Tetragonal Be2SnPbSb4 from first principles

This crystal was built from BeSnSb2 (I-42d; itself a constructed crystal) by replacing 50% of the Sn by Pb in an ordered pattern.

How was it computed?
VASP relaxed the cell in r2SCAN, with PBE PAW potentials (Be, Sn_d, Sb, Pb_d), a 450 eV cutoff, Gaussian smearing of 0.1 eV. That geometry also served for the hybrid HSE06 (VASP). A copy was also relaxed with PBEsol (VASP) and the machine-learned potential PET-OMAD-S.

Computing times, on virtual CPUs of a shared Intel Xeon server
Method | k-points | One run
r2SCAN (VASP) | 9×9×9 | not given
r2SCAN (GPAW) | 9×9×9 | 10 min on 8 CPUs
PBEsol (VASP) | 9×9×9 | not given
r2SCAN+D3(BJ) (VASP) | 9×9×9 | not given
HSE06 (VASP) | 8×8×8 | not given
HSEsol (VASP) | 5×5×5 | not given
PET-OMAD-S | n/a | under 1 s on 1 CPU
One run is the wall time to compute the 8-atom cell from scratch, at fixed geometry with those k-points, plus any analysis of its bands, orbitals and charges, which differs between methods. HSE06 (VASP) takes its exact exchange from every second k-point along each axis.

HSE06 tends to make a metal's bands too wide and its moments too large, so a GGA is often nearer to measurement. The density of states is a broadened average over interpolated bands, and can be 20% or more from the value at the Fermi level itself.

Where are the atoms?
The crystal is tetragonal, I-4 (No. 82), with a = 6.119 Å, c = 12.317 Å. Its sites are Be 2c (0, 1/2, 1/4), 2a (0, 0, 0); Pb 2d (1/2, 0, 1/4); Sn 2b (0, 0, 1/2); Sb 8g (0.244, 0.308, 0.3773).

What does the calculation predict?
Method | Formation energy (eV/atom) | Volume per atom (Å³) | Bulk modulus (GPa) | Density of states within 0.4 eV of E_F (states/eV per atom)
r2SCAN | 0.013 | 28.82 | n/a | 0.10
HSE06 | n/a | n/a | n/a | 0.05
PBEsol | 0.098 | 28.17 | n/a | 0.14
PET-OMAD-S | 0.086 | 28.02 | 49 | n/a

It has no band gap in r2SCAN, and the states at the Fermi level are mainly Sb p. It has none in HSE06 either. VdW-DF2 in the program VASP disagrees on the volume per atom, giving 31.79 Å³.

What is known of its stability?
At 0 K, PET-OMAD-S finds no imaginary vibration in a supercell of 64 atoms.